Relaxed structures from a DFT study of MeSO3H adsorbed on bare monoclinic WO3(001)

They can include metastable forms and reference structures, such as a clean host or a free molecule. Learned potentials proposed many of the starting structures, and made any amorphous part.

A slab (CH4O99SW32), relaxed in r2SCAN+rVV10 with the first 64 atoms held:
137
Lattice="10.4162 0 0 -0.0416 10.4161 0 0 0 37" pbc="T T F"
O 4.424 1.112 5
O 9.318 1.441 5.007
O 9.612 6.32 5
O 4.089 6.649 5.007
W 4.149 1.048 6.661
W 9.277 1.123 6.662
O 8.126 4.812 6.746
O 2.88 4.854 6.699
W 4.048 6.331 6.662
W 9.336 6.256 6.661
O 2.897 10.02 6.746
O 8.067 10.062 6.699
O 2.665 2.281 6.782
O 5.561 5.127 6.781
O 7.852 7.489 6.782
O 0.332 10.335 6.781
O 7.856 2.3 7.171
O 0.109 2.528 7.24
O 5.28 2.561 7.194
O 0.368 5.108 7.168
O 2.628 7.508 7.171
O 5.297 7.737 7.24
O 0.051 7.769 7.194
O 5.555 10.316 7.168
W 1.564 3.659 7.407
W 6.673 3.763 7.408
W 6.751 8.867 7.407
W 1.444 8.971 7.408
O 9.296 0.739 8.964
O 3.805 1.02 8.976
O 4.067 5.947 8.964
O 8.992 6.228 8.976
O 1.916 3.687 9.095
O 6.723 4.072 9.104
O 7.103 8.895 9.095
O 1.494 9.28 9.104
W 4.215 0.994 10.665
W 9.344 1.102 10.664
O 0.459 2.131 10.727
O 5.624 2.179 10.667
O 8.207 2.538 10.728
O 0.05 4.708 10.725
W 9.402 6.202 10.665
W 4.115 6.31 10.664
O 5.646 7.339 10.727
O 0.395 7.387 10.667
O 2.978 7.746 10.728
O 5.237 9.916 10.725
O 3.039 2.491 11.233
O 5.211 4.751 11.222
O 2.626 5.152 11.223
O 8.226 7.699 11.233
O -0.018 9.959 11.222
O 7.813 10.36 11.223
W 1.601 3.622 11.293
W 6.707 3.693 11.293
O 7.883 5.107 11.284
W 6.788 8.83 11.293
W 1.478 8.902 11.293
O 2.654 10.315 11.284
O 4.554 1.029 12.857
O 9.432 1.367 12.868
O 9.741 6.237 12.857
O 4.203 6.575 12.868
O 6.734 3.25 12.976
O 1.198 3.594 12.987
O 1.511 8.46 12.978
O 6.385 8.8 12.986
W 9.464 0.918 14.547
W 4.146 0.994 14.549
W 9.326 6.195 14.547
O 8.252 9.924 14.539
O 2.72 2.139 14.6
O 3.055 4.731 14.561
O 8.316 4.666 14.595
O 5.738 5.083 14.63
W 4.237 6.131 14.561
O 7.905 7.342 14.601
O 3.088 9.887 14.615
O 0.513 10.292 14.605
O 7.964 2.075 15.108
O 5.292 2.495 15.129
O 0.474 5.126 15.124
O 2.74 7.307 15.127
O 0.064 7.699 15.121
O 5.671 10.341 15.111
O 0.126 2.441 15.175
W 6.823 3.506 15.177
W 1.531 3.625 15.172
O 5.324 7.656 15.186
W 1.584 8.722 15.171
W 6.724 8.84 15.172
O 9.457 0.521 16.729
O 3.834 0.938 16.74
O 8.986 6.134 16.722
O 4.226 5.765 16.754
O 1.944 3.58 16.86
O 6.915 3.869 16.874
O 7.16 8.844 16.857
O 1.615 9.122 16.872
W 9.522 0.823 18.427
W 4.193 0.987 18.426
W 9.37 6.176 18.403
W 4.314 6.061 18.467
O 0.411 7.288 18.537
O 5.7 7.29 18.514
O 3.067 7.574 18.491
O 0.483 2.033 18.634
O 5.662 2.075 18.579
O 0.128 4.703 18.633
O 8.336 2.303 18.681
O 5.325 9.926 18.689
O 5.401 4.657 18.979
O 2.777 5.024 19.029
O 8.28 7.547 19.044
O 3.094 2.347 19.058
W 1.595 3.588 19.147
W 1.716 8.687 19.079
W 6.783 8.782 19.148
O 0.148 9.871 19.061
O 2.815 10.192 19.136
O 7.999 10.224 19.107
W 6.935 3.482 19.165
O 8.064 4.977 19.161
O 4.326 6.585 20.651
O 1.711 8.262 20.747
O 6.852 3.176 20.824
O 1.302 3.537 20.809
O 6.499 8.66 20.812
H 2.211 7.147 21.707
S 3.963 5.919 21.909
O 4.06 4.505 21.981
O 2.526 6.367 22.275
H 6 6.367 22.92
H 4.881 7.753 23.043
C 4.976 6.673 23.128
H 4.651 6.311 24.101

A slab (CH4O99SW32), relaxed in r2SCAN+rVV10 with the first 64 atoms held:
137
Lattice="10.4162 0 0 -0.0416 10.4161 0 0 0 37" pbc="T T F"
O 4.424 1.112 5
O 9.318 1.441 5.007
O 9.612 6.32 5
O 4.089 6.649 5.007
W 4.149 1.048 6.661
W 9.277 1.123 6.662
O 8.126 4.812 6.746
O 2.88 4.854 6.699
W 4.048 6.331 6.662
W 9.336 6.256 6.661
O 2.897 10.02 6.746
O 8.067 10.062 6.699
O 2.665 2.281 6.782
O 5.561 5.127 6.781
O 7.852 7.489 6.782
O 0.332 10.335 6.781
O 7.856 2.3 7.171
O 0.109 2.528 7.24
O 5.28 2.561 7.194
O 0.368 5.108 7.168
O 2.628 7.508 7.171
O 5.297 7.737 7.24
O 0.051 7.769 7.194
O 5.555 10.316 7.168
W 1.564 3.659 7.407
W 6.673 3.763 7.408
W 6.751 8.867 7.407
W 1.444 8.971 7.408
O 9.296 0.739 8.964
O 3.805 1.02 8.976
O 4.067 5.947 8.964
O 8.992 6.228 8.976
O 1.916 3.687 9.095
O 6.723 4.072 9.104
O 7.103 8.895 9.095
O 1.494 9.28 9.104
W 4.215 0.994 10.665
W 9.344 1.102 10.664
O 0.459 2.131 10.727
O 5.624 2.179 10.667
O 8.207 2.538 10.728
O 0.05 4.708 10.725
W 9.402 6.202 10.665
W 4.115 6.31 10.664
O 5.646 7.339 10.727
O 0.395 7.387 10.667
O 2.978 7.746 10.728
O 5.237 9.916 10.725
O 3.039 2.491 11.233
O 5.211 4.751 11.222
O 2.626 5.152 11.223
O 8.226 7.699 11.233
O -0.018 9.959 11.222
O 7.813 10.36 11.223
W 1.601 3.622 11.293
W 6.707 3.693 11.293
O 7.883 5.107 11.284
W 6.788 8.83 11.293
W 1.478 8.902 11.293
O 2.654 10.315 11.284
O 4.554 1.029 12.857
O 9.432 1.367 12.868
O 9.741 6.237 12.857
O 4.203 6.575 12.868
O 6.743 3.249 12.976
O 1.201 3.591 12.989
O 1.512 8.457 12.975
O 6.385 8.796 12.987
W 9.466 0.911 14.547
W 4.149 0.991 14.547
W 4.239 6.123 14.548
O 8.246 9.925 14.539
O 2.716 2.128 14.593
O 3.066 4.715 14.551
O 8.324 4.673 14.623
O 5.746 5.081 14.611
W 9.34 6.2 14.561
O 7.914 7.343 14.617
O 3.096 9.876 14.601
O 0.514 10.287 14.61
O 7.971 2.081 15.117
O 5.292 2.491 15.112
O 0.492 5.119 15.125
O 2.747 7.289 15.119
O 0.077 7.698 15.128
O 5.668 10.336 15.112
O 0.134 2.437 15.185
W 6.824 3.507 15.173
W 1.538 3.616 15.17
O 5.323 7.646 15.182
W 1.604 8.719 15.175
W 6.721 8.834 15.174
O 9.448 0.506 16.714
O 3.817 0.935 16.738
O 4.239 5.739 16.729
O 9.044 6.153 16.764
O 1.985 3.572 16.859
O 6.856 3.868 16.873
O 7.128 8.837 16.864
O 1.68 9.116 16.869
W 9.514 0.836 18.406
W 4.168 0.971 18.427
W 4.304 6.054 18.423
O 0.181 4.668 18.501
W 9.397 6.204 18.467
O 0.463 7.315 18.467
O 0.491 2.026 18.6
O 5.633 2.078 18.591
O 8.323 2.298 18.631
O 5.676 7.26 18.625
O 3.11 7.516 18.681
O 5.323 9.924 18.676
O 8.264 7.578 18.987
O 0.142 9.88 19.049
O 3.071 2.337 19.063
W 6.915 3.481 19.149
W 1.585 3.602 19.087
O 5.374 4.684 19.07
O 8.057 4.944 19.072
O 2.809 5.01 19.076
W 1.677 8.683 19.146
O 7.999 10.236 19.111
W 6.784 8.807 19.164
O 2.826 10.176 19.155
O 9.941 6.165 20.65
O 6.895 3.153 20.806
O 1.214 3.569 20.767
O 1.588 8.341 20.802
O 6.524 8.712 20.83
H 0.097 4.079 21.744
S 9.301 5.839 21.93
O 7.89 5.955 22.039
O 9.737 4.4 22.308
H 9.804 7.886 22.892
H 0.759 6.747 23.007
C 10.099 6.861 23.114
H 9.752 6.56 24.099

A slab (CH4O99SW32), relaxed in r2SCAN+rVV10 with the first 64 atoms held:
137
Lattice="10.4162 0 0 -0.0416 10.4161 0 0 0 37" pbc="T T F"
O 4.424 1.112 5
O 9.318 1.441 5.007
O 9.612 6.32 5
O 4.089 6.649 5.007
W 4.149 1.048 6.661
W 9.277 1.123 6.662
O 8.126 4.812 6.746
O 2.88 4.854 6.699
W 4.048 6.331 6.662
W 9.336 6.256 6.661
O 2.897 10.02 6.746
O 8.067 10.062 6.699
O 2.665 2.281 6.782
O 5.561 5.127 6.781
O 7.852 7.489 6.782
O 0.332 10.335 6.781
O 7.856 2.3 7.171
O 0.109 2.528 7.24
O 5.28 2.561 7.194
O 0.368 5.108 7.168
O 2.628 7.508 7.171
O 5.297 7.737 7.24
O 0.051 7.769 7.194
O 5.555 10.316 7.168
W 1.564 3.659 7.407
W 6.673 3.763 7.408
W 6.751 8.867 7.407
W 1.444 8.971 7.408
O 9.296 0.739 8.964
O 3.805 1.02 8.976
O 4.067 5.947 8.964
O 8.992 6.228 8.976
O 1.916 3.687 9.095
O 6.723 4.072 9.104
O 7.103 8.895 9.095
O 1.494 9.28 9.104
W 4.215 0.994 10.665
W 9.344 1.102 10.664
O 0.459 2.131 10.727
O 5.624 2.179 10.667
O 8.207 2.538 10.728
O 0.05 4.708 10.725
W 9.402 6.202 10.665
W 4.115 6.31 10.664
O 5.646 7.339 10.727
O 0.395 7.387 10.667
O 2.978 7.746 10.728
O 5.237 9.916 10.725
O 3.039 2.491 11.233
O 5.211 4.751 11.222
O 2.626 5.152 11.223
O 8.226 7.699 11.233
O -0.018 9.959 11.222
O 7.813 10.36 11.223
W 1.601 3.622 11.293
W 6.707 3.693 11.293
O 7.883 5.107 11.284
W 6.788 8.83 11.293
W 1.478 8.902 11.293
O 2.654 10.315 11.284
O 4.554 1.029 12.857
O 9.432 1.367 12.868
O 9.741 6.237 12.857
O 4.203 6.575 12.868
O 6.744 3.25 12.976
O 1.195 3.592 12.986
O 1.513 8.461 12.978
O 6.384 8.796 12.986
W 9.465 0.912 14.547
W 4.148 0.995 14.547
O 3.063 4.717 14.54
W 4.239 6.12 14.547
O 8.245 9.927 14.539
O 2.713 2.128 14.584
O 8.323 4.675 14.63
O 5.746 5.081 14.611
W 9.34 6.202 14.561
O 7.914 7.344 14.611
O 3.095 9.877 14.607
O 0.514 10.288 14.617
O 7.969 2.081 15.115
O 5.291 2.493 15.107
O 0.488 5.123 15.126
O 2.745 7.29 15.121
O 0.078 7.702 15.129
O 5.667 10.335 15.116
O 0.131 2.437 15.185
W 6.824 3.507 15.174
W 1.535 3.617 15.167
O 5.321 7.645 15.182
W 1.605 8.72 15.177
W 6.719 8.832 15.173
O 9.439 0.512 16.716
O 3.818 0.956 16.733
O 4.233 5.723 16.723
O 1.993 3.574 16.845
O 9.038 6.167 16.77
O 6.853 3.86 16.877
O 7.135 8.825 16.86
O 1.681 9.114 16.877
W 9.507 0.83 18.41
W 4.178 0.973 18.421
W 4.292 6.034 18.418
O 0.17 4.676 18.504
W 9.406 6.197 18.471
O 0.459 7.332 18.451
O 0.478 2.028 18.607
O 5.64 2.075 18.618
O 8.321 2.306 18.648
O 5.663 7.249 18.625
O 5.32 9.92 18.622
O 3.105 7.529 18.654
O 8.262 7.574 19.02
O 0.145 9.879 19.036
O 3.076 2.337 19.057
W 1.579 3.589 19.111
O 5.365 4.672 19.063
O 2.801 5.026 19.08
O 8.034 4.96 19.064
W 1.687 8.685 19.108
O 7.992 10.236 19.104
W 6.923 3.485 19.156
W 6.778 8.793 19.153
O 2.823 10.177 19.15
O 9.969 6.085 20.636
O 6.918 3.2 20.827
O 1.248 3.543 20.773
O 1.578 8.319 20.78
O 6.451 8.745 20.805
S 9.545 6.352 22.014
H 0.867 7.564 22.009
O 8.332 7.072 22.199
H 8.641 4.274 22.444
H 0.005 4.29 22.679
O 0.338 7.052 22.696
C 9.489 4.82 22.858
H 9.33 5.029 23.914

A slab (CH4O99SW32), relaxed in r2SCAN+rVV10 with the first 64 atoms held:
137
Lattice="10.4162 0 0 -0.0416 10.4161 0 0 0 37" pbc="T T F"
O 4.424 1.112 5
O 9.318 1.441 5.007
O 9.612 6.32 5
O 4.089 6.649 5.007
W 4.149 1.048 6.661
W 9.277 1.123 6.662
O 8.126 4.812 6.746
O 2.88 4.854 6.699
W 4.048 6.331 6.662
W 9.336 6.256 6.661
O 2.897 10.02 6.746
O 8.067 10.062 6.699
O 2.665 2.281 6.782
O 5.561 5.127 6.781
O 7.852 7.489 6.782
O 0.332 10.335 6.781
O 7.856 2.3 7.171
O 0.109 2.528 7.24
O 5.28 2.561 7.194
O 0.368 5.108 7.168
O 2.628 7.508 7.171
O 5.297 7.737 7.24
O 0.051 7.769 7.194
O 5.555 10.316 7.168
W 1.564 3.659 7.407
W 6.673 3.763 7.408
W 6.751 8.867 7.407
W 1.444 8.971 7.408
O 9.296 0.739 8.964
O 3.805 1.02 8.976
O 4.067 5.947 8.964
O 8.992 6.228 8.976
O 1.916 3.687 9.095
O 6.723 4.072 9.104
O 7.103 8.895 9.095
O 1.494 9.28 9.104
W 4.215 0.994 10.665
W 9.344 1.102 10.664
O 0.459 2.131 10.727
O 5.624 2.179 10.667
O 8.207 2.538 10.728
O 0.05 4.708 10.725
W 9.402 6.202 10.665
W 4.115 6.31 10.664
O 5.646 7.339 10.727
O 0.395 7.387 10.667
O 2.978 7.746 10.728
O 5.237 9.916 10.725
O 3.039 2.491 11.233
O 5.211 4.751 11.222
O 2.626 5.152 11.223
O 8.226 7.699 11.233
O -0.018 9.959 11.222
O 7.813 10.36 11.223
W 1.601 3.622 11.293
W 6.707 3.693 11.293
O 7.883 5.107 11.284
W 6.788 8.83 11.293
W 1.478 8.902 11.293
O 2.654 10.315 11.284
O 4.554 1.029 12.857
O 9.432 1.367 12.868
O 9.741 6.237 12.857
O 4.203 6.575 12.868
O 6.732 3.252 12.977
O 1.2 3.595 12.988
O 1.509 8.459 12.978
O 6.382 8.799 12.985
W 9.462 0.917 14.546
W 4.144 0.992 14.548
W 9.326 6.194 14.547
O 8.25 9.923 14.531
O 2.719 2.14 14.6
O 3.058 4.73 14.568
O 8.316 4.667 14.595
O 5.736 5.085 14.638
W 4.236 6.134 14.562
O 7.904 7.34 14.6
O 3.087 9.885 14.61
O 0.513 10.292 14.606
O 7.963 2.076 15.105
O 5.291 2.495 15.129
O 0.476 5.126 15.122
O 2.737 7.305 15.121
O 0.062 7.699 15.123
O 5.669 10.341 15.111
O 0.127 2.441 15.175
W 6.821 3.507 15.175
W 1.531 3.624 15.174
O 5.321 7.656 15.187
W 1.583 8.722 15.171
W 6.724 8.84 15.169
O 9.449 0.518 16.716
O 3.826 0.935 16.732
O 8.993 6.132 16.725
O 4.216 5.782 16.776
O 7.165 8.842 16.85
O 1.94 3.581 16.864
O 6.913 3.871 16.873
O 1.625 9.116 16.872
W 9.513 0.824 18.413
W 4.198 0.984 18.416
W 9.372 6.186 18.408
W 4.31 6.068 18.492
O 0.423 7.28 18.53
O 5.713 7.278 18.527
O 3.071 7.568 18.542
O 0.491 2.024 18.621
O 5.676 2.061 18.555
O 8.347 2.316 18.658
O 0.125 4.699 18.663
O 5.318 9.916 18.68
O 5.395 4.637 18.983
O 2.782 5.007 19.047
O 8.292 7.555 19.043
O 0.139 9.869 19.04
O 3.113 2.348 19.056
W 6.936 3.486 19.144
W 1.585 3.58 19.139
W 1.707 8.701 19.089
W 6.781 8.785 19.149
O 2.813 10.196 19.136
O 7.995 10.236 19.091
O 8.059 4.98 19.154
O 4.394 6.534 20.681
O 6.845 3.157 20.803
O 1.331 3.491 20.81
O 1.656 8.301 20.758
O 6.512 8.684 20.809
H 3.777 3.887 21.411
H 2.066 7.049 21.632
S 3.945 6.143 22.026
O 2.394 6.19 22.045
C 4.218 4.428 22.244
H 5.296 4.284 22.278
O 4.527 6.894 23.083
H 3.754 4.14 23.186
